Relaxed point defects in MgCd3O4 (Cmmm)

Each is one defect in a periodic cell, named by the atoms that it adds and removes. Nearby atoms may have rearranged, and its site needn't be the most stable one. Unless it was free, the lattice is the bulk crystal's, which may come from another functional.

Mg in place of one O atom (Cd27Mg10O35, charge +3, atomic moments summing to 0.6 μB), loosely relaxed in r2SCAN:
72
Lattice="0 0 -9.7336 9.2186 0 -3.2445 4.6093 -9.7868 0" pbc="T T T"
Cd 11.56 -8.176 -11.361
O 9.267 -5.087 -11.381
Cd 11.545 -4.972 -11.372
Cd 6.93 -1.623 -11.366
O 9.23 -8.063 -11.332
O 9.157 -1.745 -10.976
Mg 9.255 -6.577 -9.775
O 11.471 -6.579 -9.754
O 7.058 -6.549 -9.781
Cd 4.648 -6.412 -9.793
Mg 4.697 -3.25 -9.786
Cd 4.715 -0.008 -9.756
Cd 9.237 -3.452 -9.667
O 2.483 -3.258 -9.71
O 6.787 -3.286 -9.731
O 7.095 -0.01 -9.719
Mg 9.141 -0.204 -9.503
O 4.658 -8.442 -8.654
Mg 0.862 -0.426 -8.716
Cd 11.559 -8.165 -8.106
O 9.254 -8.09 -8.126
Cd 6.99 -8.022 -8.132
O 9.214 -5.099 -8.139
Cd 6.91 -4.876 -8.133
O 4.623 -4.78 -8.062
O 4.78 -1.731 -8.142
Cd 7.002 -1.666 -8.08
Cd 2.64 -1.962 -7.969
O 9.288 -1.49 -7.894
O 1.977 -0.093 -6.94
O 11.342 -6.477 -6.551
Cd 4.616 -6.498 -6.488
O 7.003 -6.495 -6.514
Mg 9.191 -6.492 -6.534
O 6.88 -3.27 -6.453
Cd 9.272 -3.338 -6.511
Cd 4.626 -0.013 -6.535
O 11.833 -9.782 -6.389
O 2.527 -3.378 -6.381
Mg 4.712 -3.352 -6.38
O 4.66 -8.325 -5.06
O 9.103 -8.005 -4.976
Cd 11.295 -8.029 -5.016
Cd 6.896 -8.13 -4.915
O 9.262 -4.96 -4.875
O 4.596 -1.725 -4.949
Cd 6.907 -1.654 -4.873
Cd 2.328 -1.645 -4.878
Cd 2.333 -4.924 -4.849
Cd 6.975 -4.893 -4.838
O 4.669 -4.739 -4.815
O 9.568 -1.129 -4.044
Mg 13.204 -9.272 -3.86
Mg 4.689 -9.606 -3.404
O 6.798 -9.761 -3.268
Cd 9.153 -9.765 -3.261
O 11.41 -9.735 -3.337
O 11.421 -6.576 -3.297
O 7.095 -6.515 -3.255
Cd 4.647 -6.385 -3.297
O 6.832 -3.209 -3.257
Mg 9.212 -6.499 -3.236
Cd 9.25 -3.271 -3.18
O 2.42 -3.226 -3.21
Mg 4.628 -3.238 -3.223
O 4.642 -8.096 -1.948
Cd 6.94 -8.139 -1.648
Cd 2.337 -4.874 -1.617
Cd 6.96 -4.871 -1.644
O 4.638 -4.701 -1.618
O 4.618 -1.732 -1.625
Cd 2.362 -1.606 -1.612

Cd in place of one O atom (Cd28Mg9O35, charge +2), loosely relaxed in r2SCAN:
72
Lattice="0 0 -9.7336 9.2186 0 -3.2445 4.6093 -9.7868 0" pbc="T T T"
Cd 11.184 -8.076 -11.363
O 9.066 -7.999 -11.355
O 9.21 -5 -11.356
Cd 6.958 -1.592 -11.36
O 9.241 -1.221 -11.36
O 11.834 -9.712 -9.781
Cd 4.598 -6.384 -9.78
O 6.71 -9.768 -9.748
O 7.003 -6.494 -9.726
Mg 9.179 -6.477 -9.714
O 11.387 -6.509 -9.742
Cd 9.214 -3.326 -9.722
O 2.386 -3.235 -9.742
Mg 4.609 -3.221 -9.733
O 6.834 -3.218 -9.741
Cd 4.556 -0.013 -9.738
Mg 9.288 -0.265 -9.33
Cd 4.448 -8.624 -8.114
Cd 11.557 -8.151 -8.121
Cd 7.069 -8.114 -8.111
O 9.269 -8.058 -8.142
O 9.208 -5.075 -8.107
Cd 2.314 -4.877 -8.118
Cd 6.89 -4.877 -8.105
Cd 11.513 -4.897 -8.105
O 4.597 -4.674 -8.126
O 4.583 -1.712 -8.132
Cd 2.274 -1.615 -8.11
Cd 6.874 -1.635 -8.106
O 9.216 -1.655 -8.016
O 6.729 -9.774 -6.477
O 7.047 -6.525 -6.49
Mg 9.245 -6.529 -6.472
O 11.421 -6.539 -6.487
Cd 9.201 -3.365 -6.494
O 6.738 -3.266 -6.493
O 2.386 -3.245 -6.49
Mg 4.601 -3.237 -6.497
Cd 4.625 -0.006 -6.476
O 7.039 -0.029 -6.494
Mg 9.21 -0.037 -6.494
Cd 4.621 -6.399 -6.446
O 9.219 -1.658 -4.967
Cd 11.525 -8.156 -4.865
Cd 6.906 -8.144 -4.861
O 9.217 -8.067 -4.854
O 9.21 -5.071 -4.872
Cd 6.907 -4.874 -4.874
Cd 11.518 -4.893 -4.875
O 4.602 -4.765 -4.864
O 4.617 -1.759 -4.858
Cd 6.885 -1.643 -4.879
O 4.624 -8.359 -4.836
Cd 2.342 -1.674 -4.841
Mg 9.27 -0.269 -3.652
Cd 4.596 -6.541 -3.252
O 6.99 -6.496 -3.259
Mg 9.148 -6.505 -3.291
Cd 9.223 -3.328 -3.258
Cd 4.544 -0.011 -3.266
O 11.818 -9.719 -3.208
O 11.371 -6.509 -3.248
O 2.484 -3.292 -3.243
Mg 4.624 -3.288 -3.25
O 6.831 -3.228 -3.24
O 2.16 -0.033 -3.249
O 4.592 -8.361 -1.661
Cd 2.35 -1.666 -1.658
Cd 6.837 -8.128 -1.634
Cd 6.908 -4.87 -1.628
O 4.614 -4.725 -1.617
O 4.649 -1.694 -1.616

Cd in place of one O atom (Cd28Mg9O35, charge +3, atomic moments summing to 0.8 μB), loosely relaxed in r2SCAN:
72
Lattice="0 0 -9.7336 9.2186 0 -3.2445 4.6093 -9.7868 0" pbc="T T T"
O 9.332 -1.412 -11.572
Cd 11.531 -8.148 -11.367
O 9.206 -8.024 -11.354
Cd 11.538 -4.979 -11.361
Cd 6.931 -1.643 -11.364
O 9.24 -5.005 -11.313
Cd 6.929 -4.875 -11.346
Cd 4.754 -0.016 -9.769
O 7.122 -0.009 -9.809
O 7.045 -6.556 -9.731
Mg 9.249 -6.55 -9.74
O 11.439 -6.571 -9.731
Cd 4.621 -6.518 -9.747
Mg 4.642 -3.261 -9.742
Cd 9.215 -3.343 -9.689
O 2.453 -3.243 -9.714
O 6.83 -3.246 -9.743
Cd 6.383 -9.784 -9.268
O 4.715 -8.409 -8.385
O 9.25 -8.105 -8.194
O 9.272 -1.525 -8.21
Cd 11.562 -8.172 -8.121
O 9.2 -5.081 -8.062
O 4.624 -4.797 -8.064
Cd 6.916 -4.831 -8.112
O 4.66 -1.781 -8.127
Cd 6.959 -1.622 -8.125
Cd 11.518 -4.953 -8.047
Cd 7.063 -7.796 -7.884
Cd 2.455 -1.982 -7.886
O 6.812 -9.784 -6.713
Mg 0.035 -0.012 -6.572
O 11.399 -6.527 -6.478
O 6.819 -3.257 -6.486
Cd 9.219 -3.265 -6.484
Cd 4.623 -0.004 -6.522
O 7.074 0 -6.517
Cd 4.597 -6.463 -6.423
Mg 9.261 -6.419 -6.378
O 2.457 -3.42 -6.366
Mg 4.67 -3.334 -6.411
O 7.052 -6.377 -6.346
O 4.658 -8.292 -4.979
Cd 6.911 -8.152 -4.861
Cd 11.429 -8.123 -4.931
O 9.161 -8 -4.923
O 4.556 -1.767 -4.908
Cd 6.832 -1.658 -4.926
Cd 2.306 -1.637 -4.864
O 9.212 -1.438 -4.892
O 9.26 -4.978 -4.805
O 4.633 -4.765 -4.792
Cd 6.944 -4.825 -4.775
Mg 13.277 -9.758 -3.527
Mg 4.613 -9.779 -3.309
Cd 9.139 -9.78 -3.264
O 11.391 -9.784 -3.299
O 11.398 -6.565 -3.252
O 6.778 -9.783 -3.235
Cd 4.618 -6.507 -3.234
O 7.045 -6.514 -3.217
Mg 9.222 -6.51 -3.227
O 2.41 -3.263 -3.221
Mg 4.606 -3.272 -3.231
Cd 9.243 -3.255 -3.237
O 6.784 -3.202 -3.22
O 4.59 -8.308 -1.682
Cd 6.93 -8.092 -1.684
Cd 2.313 -1.694 -1.676
Cd 2.339 -4.898 -1.589
O 4.626 -4.763 -1.583
O 4.587 -1.743 -1.593

One O vacancy (Cd54Mg18O71, charge +2), relaxed in r2SCAN:
143
Lattice="4.6093 -9.7868 6.4891 4.6093 9.7868 6.4891 -9.2186 -6.5245 6.4891" pbc="T T T"
O 0.053 -1.451 1.549
Cd -2.319 -1.643 1.638
O -2.433 -3.266 3.248
Mg 0.006 -0.004 3.23
O 2.195 0 3.167
Cd 0.005 -3.272 3.251
O 0.018 -1.513 4.825
O 0.019 1.503 4.831
O 0.021 -5.025 4.871
Cd -2.279 -4.888 4.859
Cd 2.315 -4.892 4.876
O -4.634 -4.816 4.903
Cd -2.299 -1.633 4.866
Cd 2.317 -1.634 4.873
Cd 2.316 1.632 4.872
Cd 2.303 4.893 4.876
Cd -4.452 -6.522 6.486
O -2.135 -6.526 6.491
Mg 0.015 -6.529 6.499
O 2.196 -6.54 6.497
Cd 4.6 -6.521 6.494
Mg -4.592 -3.268 6.485
O -2.435 -3.281 6.482
Cd 0.015 -3.267 6.49
O 2.452 -3.266 6.493
Mg 4.617 -3.263 6.5
O -2.167 -0.009 6.478
Mg 0.007 -0.009 6.475
O 2.181 -0.001 6.471
Cd 0.009 3.264 6.484
O 2.443 3.266 6.493
Mg 4.617 3.262 6.499
O 2.185 6.54 6.498
Cd 4.597 6.521 6.492
O 4.666 -8.344 8.037
Cd -6.905 -8.184 8.139
O -4.638 -8.223 8.069
Cd -2.286 -8.16 8.125
Cd 2.299 -8.145 8.131
O 0.006 -8.029 8.132
O 0.02 -5.022 8.121
Cd -6.902 -4.865 8.14
Cd -2.275 -4.886 8.123
Cd 2.315 -4.89 8.118
O -4.633 -4.822 8.069
O 4.626 -4.783 8.126
O -4.614 -1.789 8.101
O 4.621 -1.756 8.116
Cd -2.302 -1.641 8.101
Cd 2.314 -1.631 8.11
O 0.003 -1.513 8.094
O 0 1.503 8.105
Cd -2.298 1.627 8.105
Cd 2.315 1.628 8.107
O 4.622 1.758 8.114
O 4.623 4.785 8.122
Cd 2.308 4.892 8.109
O -0.005 5.028 8.126
O -6.778 -9.784 9.733
O -2.453 -9.78 9.731
Cd 0.004 -9.787 9.739
O 2.461 -9.792 9.715
O -2.176 -6.523 9.736
Mg 0.009 -6.523 9.745
O 2.207 -6.53 9.745
Cd 4.609 -6.512 9.746
O -6.781 -3.264 9.734
O -2.447 -3.268 9.729
Cd 0.011 -3.264 9.736
O 2.433 -3.26 9.736
Mg 4.607 -3.256 9.743
O 6.814 -3.261 9.743
Cd -4.61 -0.01 9.725
O -2.182 -0.001 9.728
Mg 0.004 -0.021 9.701
O 2.154 0.006 9.729
Cd 4.615 -0.002 9.735
Cd 0.026 3.263 9.714
O 2.434 3.265 9.737
Mg 4.619 3.258 9.738
O 6.82 3.26 9.739
Mg -4.603 -9.798 9.753
Cd -4.577 -6.523 9.754
Mg -4.601 -3.249 9.752
O -2.416 3.261 9.813
O -0.013 -1.476 11.348
Cd -2.298 1.601 11.326
Cd 2.323 1.625 11.341
Cd 6.909 1.64 11.349
O 4.615 1.76 11.347
O -0.005 -11.568 11.351
Cd -2.296 -11.412 11.358
O -4.595 -11.311 11.358
O -4.604 -8.285 11.352
Cd -2.293 -8.156 11.365
Cd 2.315 -8.162 11.36
O 0.011 -8.041 11.368
O 0.009 -5.017 11.368
Cd -2.292 -4.893 11.365
Cd 2.307 -4.89 11.364
O -4.605 -4.76 11.352
O 4.612 -4.759 11.373
O 4.598 -1.755 11.351
O -4.598 -1.737 11.356
Cd -2.296 -1.637 11.355
Cd 2.297 -1.627 11.353
Cd 6.898 -1.641 11.35
O -0.03 1.564 11.391
O -4.558 1.815 11.439
O -2.174 -13.125 12.978
O -2.42 -9.802 12.983
Cd 0.011 -9.795 12.98
Cd -4.596 -6.526 12.986
O -2.161 -6.526 12.989
Mg 0.009 -6.525 12.987
O 2.184 -6.528 12.998
Cd 0.009 -3.256 12.981
O 2.42 -3.252 12.981
Mg 4.6 -3.25 12.978
O -2.421 -3.247 12.981
Mg 0.011 0.007 12.971
O 2.16 0.021 12.973
Cd 4.585 0.002 12.98
O 6.95 -0.001 12.984
Mg 8.954 -0.002 12.982
O -2.177 0.077 12.975
Cd -2.298 -11.416 14.602
Cd -2.295 -8.152 14.606
O 0.018 -8.037 14.64
O 0.017 -5.019 14.641
Cd -2.294 -4.899 14.604
Cd 2.308 -4.892 14.597
O 4.595 -1.756 14.612
Cd -2.299 -1.631 14.6
Cd 2.294 -1.623 14.597
O -0.011 -1.471 14.59
O -2.145 -6.526 16.25
Mg 0.004 -6.525 16.244
Cd -0.001 -3.252 16.215
O 2.417 -3.262 16.228
Mg 4.603 -3.246 16.204
Cd 2.314 -4.867 17.819
O 0.057 -5.082 17.929

One Cd vacancy (Cd53Mg18O72, charge -2), relaxed in r2SCAN:
143
Lattice="4.6093 -9.7868 6.4891 4.6093 9.7868 6.4891 -9.2186 -6.5245 6.4891" pbc="T T T"
Cd -2.305 -1.636 1.63
O -0.005 -1.52 1.638
O -2.403 -3.264 3.249
Cd 0 -3.262 3.244
Mg 0.017 -0.002 3.236
O 2.172 0.002 3.239
O -4.608 -4.627 4.748
Cd 2.31 -1.626 4.849
O 0.004 -5.005 4.85
Cd -6.845 -4.945 4.916
Cd -2.369 -4.942 4.916
Cd 2.305 -4.889 4.858
Cd -2.305 -1.638 4.871
O 0.003 -1.491 4.883
O 0.001 1.505 4.872
Cd 2.313 1.628 4.853
Cd 2.305 4.891 4.867
O -7.248 -6.524 6.488
O -1.971 -6.525 6.489
Mg 0.032 -6.523 6.49
O 2.18 -6.524 6.488
Mg -4.608 -3.339 6.488
O -2.433 -3.26 6.491
Cd -0.019 -3.271 6.485
O 2.429 -3.26 6.489
Mg 4.609 -3.257 6.489
O -2.17 0.006 6.491
Mg 0.002 0.004 6.488
O 2.176 0.002 6.488
Cd 0.003 3.26 6.512
O 2.433 3.26 6.49
Mg 4.607 3.258 6.49
O 2.179 6.521 6.489
O 4.603 -8.26 8.127
Cd 2.305 -8.155 8.122
Cd -6.849 -8.107 8.061
Cd -2.374 -8.104 8.061
O 0.008 -8.048 8.131
O 0.009 -5.001 8.13
Cd -6.848 -4.945 8.06
Cd -2.373 -4.945 8.06
Cd 2.309 -4.89 8.116
O 4.607 -4.761 8.104
O 4.612 -1.759 8.115
O -4.614 -1.706 8.117
Cd -2.31 -1.636 8.11
Cd 2.304 -1.63 8.111
O 0.002 -1.495 8.11
O 0.002 1.509 8.093
Cd -2.295 1.635 8.129
Cd 2.296 1.634 8.125
O 4.608 1.757 8.106
O 4.606 4.753 8.095
Cd 2.3 4.888 8.129
O 0.002 5.015 8.089
O -4.61 -8.421 8.231
O -4.612 -4.628 8.229
Cd -4.611 -6.525 9.595
O -6.816 -9.785 9.728
Mg -4.611 -9.793 9.743
O -2.407 -9.785 9.731
Cd -0.013 -9.77 9.731
O 2.445 -9.785 9.738
O -2.173 -6.524 9.727
Mg -0.016 -6.523 9.726
O 2.172 -6.521 9.739
Cd 4.622 -6.531 9.734
O -6.82 -3.261 9.73
Mg -4.611 -3.255 9.743
O -2.407 -3.265 9.729
Cd -0.014 -3.279 9.726
O 2.444 -3.262 9.737
Mg 4.609 -3.262 9.734
O 6.775 -3.264 9.73
Cd -4.596 0.016 9.74
O -2.203 0.002 9.738
Mg 0.001 -0.008 9.723
O 2.211 -0.002 9.736
Cd 4.596 0.005 9.733
O -2.436 3.262 9.74
O 2.438 3.259 9.738
Mg 4.593 3.263 9.742
O 6.774 3.261 9.728
Cd 0.001 3.263 9.873
O 0.003 1.365 11.236
O 0.005 -11.492 11.35
Cd -2.314 -8.151 11.338
Cd -2.315 -4.898 11.338
Cd 6.913 1.63 11.345
O -4.619 1.738 11.338
O 4.615 1.735 11.34
Cd -2.298 -11.423 11.355
O -4.613 -11.282 11.362
O -4.612 -8.278 11.38
Cd 2.305 -8.154 11.361
O 0 -8.015 11.365
O -0.001 -5.033 11.365
Cd 2.302 -4.893 11.361
O -4.612 -4.772 11.374
O 4.607 -4.766 11.353
O -4.613 -1.767 11.357
O 4.611 -1.765 11.363
Cd -2.3 -1.627 11.356
O 0.004 -1.558 11.351
Cd 2.3 -1.626 11.359
Cd 6.91 -1.635 11.351
Cd -2.237 1.682 11.406
Cd 2.238 1.681 11.406
Cd -4.587 -13.06 12.975
O -2.178 -13.046 12.976
O -2.443 -9.783 12.975
Cd 0 -9.782 12.977
Cd -4.612 -6.523 12.956
O -2.177 -6.526 12.973
Mg 0 -6.525 12.978
O 2.177 -6.524 12.983
O -2.44 -3.269 12.975
Cd -0.001 -3.269 12.979
O 2.442 -3.267 12.981
Mg 4.609 -3.267 12.978
Cd -4.591 0.008 12.982
O -2.176 -0.003 12.976
O 2.177 -0.003 12.98
Cd 4.587 0.01 12.981
O 7.037 -0.001 12.979
Mg 9.185 -0.001 12.976
Mg -0.001 0.074 12.979
Cd -2.3 -11.423 14.597
Cd -2.303 -8.157 14.595
O 0 -8.017 14.591
O -0.001 -5.035 14.591
Cd -2.306 -4.895 14.595
Cd 2.313 -4.898 14.619
O 4.613 -1.768 14.594
Cd -2.305 -1.625 14.596
O -0.005 -1.557 14.605
Cd 2.298 -1.626 14.602
O -2.173 -6.529 16.216
Mg 0.015 -6.527 16.229
Cd 0.013 -3.279 16.225
O 2.406 -3.264 16.226
Mg 4.611 -3.255 16.213
O -0.008 -5.001 17.824

One Mg vacancy (Cd54Mg17O72, charge -2), relaxed in r2SCAN:
143
Lattice="4.6093 -9.7868 6.4891 4.6093 9.7868 6.4891 -9.2186 -6.5245 6.4891" pbc="T T T"
O 0.003 -1.678 1.84
Mg -4.61 -3.262 3.245
O -2.465 -3.254 3.243
Mg 0.001 0.001 3.22
Cd 0.004 -3.322 3.305
O 2.168 0 3.256
O -4.608 -4.732 4.848
O 0 -5.021 4.876
Cd -2.313 -4.881 4.858
Cd 2.33 -4.912 4.864
Cd -2.297 -1.635 4.859
Cd 2.296 -1.638 4.862
O 0 1.492 4.948
Cd 2.292 1.64 4.863
Cd 2.328 4.91 4.866
O -0.001 -1.494 4.95
Cd 4.61 -6.63 6.49
O -6.698 -6.526 6.493
Cd -4.506 -6.523 6.494
O -2.168 -6.523 6.486
Mg 0.012 -6.539 6.485
O 2.178 -6.534 6.484
Mg -4.622 -3.277 6.489
O -2.435 -3.263 6.495
Cd 0.008 -3.256 6.505
O 2.425 -3.27 6.489
O -2.191 -0.001 6.493
Mg 0 0.003 6.498
O 2.19 0 6.495
Cd 4.609 0 6.489
Cd 0.003 3.257 6.513
O 2.425 3.268 6.491
Mg 4.606 3.282 6.49
O 2.179 6.533 6.485
Cd 4.608 6.63 6.488
Cd 2.349 -11.383 8.081
O -4.596 -8.314 8.149
Cd -2.304 -8.156 8.131
Cd 2.345 -8.188 8.082
Cd -6.953 -8.122 8.088
O -0.013 -7.991 8.13
O -0.001 -5.008 8.097
Cd -6.955 -4.927 8.087
Cd -2.304 -4.883 8.122
Cd 2.319 -4.916 8.108
O -4.599 -4.734 8.148
O 4.602 -4.737 8.092
O -4.613 -1.759 8.106
O 4.613 -1.747 8.103
Cd -2.298 -1.627 8.111
Cd 2.312 -1.635 8.108
O 0.007 -1.501 8.134
O 0 1.501 8.133
Cd -2.315 1.626 8.12
Cd 2.303 1.635 8.111
O 4.607 1.747 8.104
O 4.6 4.738 8.094
Cd 2.313 4.915 8.111
O -0.001 5.002 8.099
O 4.609 -8.106 8.329
O -6.746 -9.789 9.74
Mg -4.613 -9.769 9.743
O -2.418 -9.796 9.739
Cd 0.02 -9.79 9.71
O 2.437 -9.785 9.74
Cd -4.631 -6.522 9.72
O -2.188 -6.515 9.737
Mg 0.004 -6.533 9.72
O 2.138 -6.524 9.733
O -6.748 -3.259 9.739
Mg -4.618 -3.278 9.741
O -2.423 -3.252 9.742
Cd 0 -3.262 9.734
O 2.423 -3.273 9.725
O 6.748 -3.265 9.728
Mg 4.617 -3.246 9.727
Cd -4.614 -0.061 9.67
O -2.138 -0.001 9.734
Mg -0.005 0.008 9.747
O 2.187 -0.01 9.731
Cd 4.63 -0.002 9.748
Mg 4.612 3.244 9.725
O -2.438 3.26 9.727
O 2.418 3.272 9.728
O 6.745 3.265 9.727
Cd 4.613 -6.463 9.797
Cd -0.02 3.266 9.758
O -4.609 1.582 11.138
Cd 2.315 -8.15 11.348
O 0 -8.025 11.335
O -0.008 -5.024 11.333
O 4.599 -1.791 11.319
Cd 2.303 -1.641 11.345
O 0.013 1.467 11.337
Cd 2.304 1.631 11.337
O 4.595 1.79 11.318
O 0 -11.526 11.369
Cd -2.313 -11.439 11.357
O -4.6 -11.262 11.374
O -4.608 -8.271 11.363
Cd -2.303 -8.159 11.356
Cd -2.312 -4.889 11.36
Cd 2.298 -4.897 11.356
O -4.613 -4.777 11.364
O 4.612 -4.765 11.362
O -4.603 -1.787 11.376
Cd -2.32 -1.609 11.359
Cd 6.955 -1.598 11.38
O 0.001 -1.516 11.37
Cd 6.953 1.597 11.379
Cd -2.346 1.664 11.385
Cd -2.35 4.859 11.386
O -2.18 -13.058 12.983
Mg -4.607 -9.806 12.977
O -2.426 -9.792 12.976
Cd -0.003 -9.782 12.955
O -2.19 -6.524 12.972
Mg -0.001 -6.527 12.969
O 2.19 -6.523 12.975
O -2.425 -3.255 12.979
Cd -0.008 -3.268 12.963
O 2.434 -3.261 12.973
Mg 4.622 -3.248 12.978
O -2.178 0.009 12.984
Mg -0.012 0.015 12.982
O 2.167 -0.001 12.981
Cd 4.506 -0.001 12.974
O 6.697 0.001 12.975
O 0 -8.016 14.52
O 0 -5.03 14.517
Cd -2.329 -11.434 14.601
Cd -2.292 -8.165 14.604
Cd -2.296 -4.886 14.605
Cd 2.296 -4.889 14.609
O 4.607 -1.793 14.62
Cd -2.331 -1.612 14.603
Cd 2.312 -1.644 14.61
O -0.001 -1.503 14.591
O -2.168 -6.524 16.211
Mg -0.002 -6.525 16.247
O 2.465 -3.27 16.224
Cd -0.005 -3.202 16.162
O -0.003 -4.846 17.627
